Relaxed structures: Fm-3m Al(111) on P213 RhSi(100)

10 cells of Al(111) on 3 of RhSi(100), with [1-21] along [010]; the film is strained by −0.2% and −4.0% in the plane and +1.9% along its normal. The learned potential PET-MAD placed the film on the substrate, for up to three pairs of terminations. DFT then relaxed up to 6 Å on each side of the interface, with the rest of the substrate held and the rest of the film rigid, and the same atoms of each slab alone.

The interface (Al60Rh30Si30), relaxed in r2SCAN+rVV10:
120
Lattice="4.6776 0 0 0 14.0327 0 0 0 38.4" pbc="T T F"
Si 4.167 1.924 7.318
Rh 1.879 2.722 7.337
Si 4.167 6.602 7.318
Rh 1.879 7.4 7.337
Si 4.167 11.28 7.318
Rh 1.879 12.078 7.337
Si 1.928 0.41 7.984
Si 1.928 5.088 7.984
Si 1.928 9.765 7.984
Rh 4.241 4.27 8.117
Rh 4.241 8.947 8.117
Rh 4.241 13.625 8.117
Si 2.773 2.77 9.533
Si 2.773 7.448 9.533
Si 2.773 12.125 9.533
Rh 0.424 1.891 9.588
Rh 0.424 6.569 9.588
Rh 0.424 11.246 9.588
Rh 2.772 0.45 10.426
Si 0.431 4.249 10.392
Rh 2.772 5.128 10.426
Si 0.431 8.927 10.392
Rh 2.772 9.805 10.426
Si 0.431 13.604 10.392
Si 4.239 1.909 11.874
Rh 1.894 2.797 11.859
Si 4.239 6.587 11.874
Rh 1.894 7.474 11.859
Si 4.239 11.264 11.874
Rh 1.894 12.152 11.859
Si 1.902 0.436 12.723
Rh 4.219 4.223 12.742
Si 1.89 5.111 12.707
Rh 4.224 8.915 12.738
Si 1.898 9.801 12.715
Rh 4.223 13.584 12.755
Rh 0.446 1.882 14.194
Si 2.767 2.764 14.21
Rh 0.419 6.564 14.168
Si 2.75 7.458 14.186
Rh 0.454 11.254 14.192
Si 2.774 12.136 14.232
Si 0.405 4.245 15.04
Si 0.427 8.926 15.018
Rh 2.813 0.448 15.101
Rh 2.767 5.126 15.056
Rh 2.809 9.814 15.078
Si 0.45 13.593 15.062
Rh 1.833 2.832 16.528
Si 4.152 6.636 16.498
Rh 1.792 7.502 16.487
Si 4.229 1.952 16.597
Si 4.243 11.289 16.601
Rh 1.858 12.16 16.576
Si 1.871 0.506 17.335
Si 1.782 5.163 17.297
Si 1.79 9.797 17.29
Rh 4.137 4.338 17.461
Rh 4.164 8.913 17.472
Rh 4.229 13.656 17.501
Al 0.595 6.867 18.962
Al 2.855 2.635 19.082
Al 2.924 11.112 19.156
Al 0.515 1.213 19.455
Al 2.88 8.213 19.508
Al 0.586 12.44 19.471
Al 0.61 3.998 19.611
Al 2.941 5.438 19.571
Al 0.559 9.7 19.606
Al 2.884 13.871 19.638
Al 3.612 1.257 21.805
Al 1.297 2.619 21.842
Al 3.626 4.014 21.816
Al 1.28 5.455 21.827
Al 3.645 6.845 21.815
Al 1.28 8.217 21.79
Al 3.608 9.635 21.811
Al 3.626 12.426 21.836
Al 1.256 13.858 21.827
Al 1.293 11.056 21.855
Al 2.064 1.219 24.162
Al 4.403 2.623 24.162
Al 2.064 4.026 24.162
Al 4.403 5.429 24.162
Al 2.064 6.832 24.162
Al 4.403 8.236 24.162
Al 2.064 9.639 24.162
Al 4.403 11.042 24.162
Al 2.064 12.445 24.162
Al 4.403 13.849 24.162
Al 0.505 1.219 26.502
Al 2.844 2.623 26.502
Al 0.505 4.026 26.502
Al 2.844 5.429 26.502
Al 0.505 6.832 26.502
Al 2.844 8.236 26.502
Al 0.505 9.639 26.502
Al 2.844 11.042 26.502
Al 0.505 12.445 26.502
Al 2.844 13.849 26.502
Al 3.597 1.215 28.837
Al 1.258 2.618 28.837
Al 3.597 4.021 28.837
Al 1.258 5.424 28.837
Al 3.597 6.828 28.837
Al 1.258 8.231 28.837
Al 3.597 9.634 28.837
Al 1.258 11.037 28.837
Al 3.597 12.441 28.837
Al 1.258 13.844 28.837
Al 2.023 1.211 31.196
Al 4.362 2.615 31.196
Al 2.023 4.018 31.196
Al 4.362 5.421 31.196
Al 2.023 6.825 31.196
Al 4.362 8.228 31.196
Al 2.023 9.631 31.196
Al 4.362 11.034 31.196
Al 2.023 12.438 31.196
Al 4.362 13.841 31.196

The strained slab of Fm-3m Al(111) alone (Al60), relaxed in r2SCAN+rVV10:
60
Lattice="4.6776 0 0 0 14.0327 0 0 0 25.6" pbc="T T F"
Al 0.525 1.248 6.939
Al 2.861 2.651 6.939
Al 0.522 4.055 6.937
Al 2.861 5.456 6.938
Al 0.523 6.861 6.94
Al 2.861 8.265 6.94
Al 0.523 9.668 6.939
Al 2.86 11.072 6.938
Al 0.522 12.474 6.939
Al 2.861 13.877 6.94
Al 3.626 1.258 9.291
Al 1.288 2.662 9.29
Al 3.627 4.063 9.289
Al 1.288 5.467 9.29
Al 3.627 6.872 9.291
Al 1.287 8.275 9.293
Al 3.625 9.678 9.292
Al 1.288 11.081 9.291
Al 3.626 12.482 9.291
Al 1.288 13.887 9.291
Al 2.035 1.261 11.629
Al 4.374 2.664 11.629
Al 2.035 4.067 11.629
Al 4.374 5.471 11.629
Al 2.035 6.874 11.629
Al 4.374 8.277 11.629
Al 2.035 9.681 11.629
Al 4.374 11.084 11.629
Al 2.035 12.487 11.629
Al 4.374 13.89 11.629
Al 0.476 1.261 13.968
Al 2.815 2.664 13.968
Al 0.476 4.067 13.968
Al 2.815 5.471 13.968
Al 0.476 6.874 13.968
Al 2.815 8.277 13.968
Al 0.476 9.681 13.968
Al 2.815 11.084 13.968
Al 0.476 12.487 13.968
Al 2.815 13.89 13.968
Al 3.568 1.256 16.303
Al 1.229 2.659 16.303
Al 3.568 4.063 16.303
Al 1.229 5.466 16.303
Al 3.568 6.869 16.303
Al 1.229 8.273 16.303
Al 3.568 9.676 16.303
Al 1.229 11.079 16.303
Al 3.568 12.482 16.303
Al 1.229 13.886 16.303
Al 1.994 1.253 18.663
Al 4.333 2.656 18.663
Al 1.994 4.06 18.663
Al 4.333 5.463 18.663
Al 1.994 6.866 18.663
Al 4.333 8.269 18.663
Al 1.994 9.673 18.663
Al 4.333 11.076 18.663
Al 1.994 12.479 18.663
Al 4.333 13.883 18.663
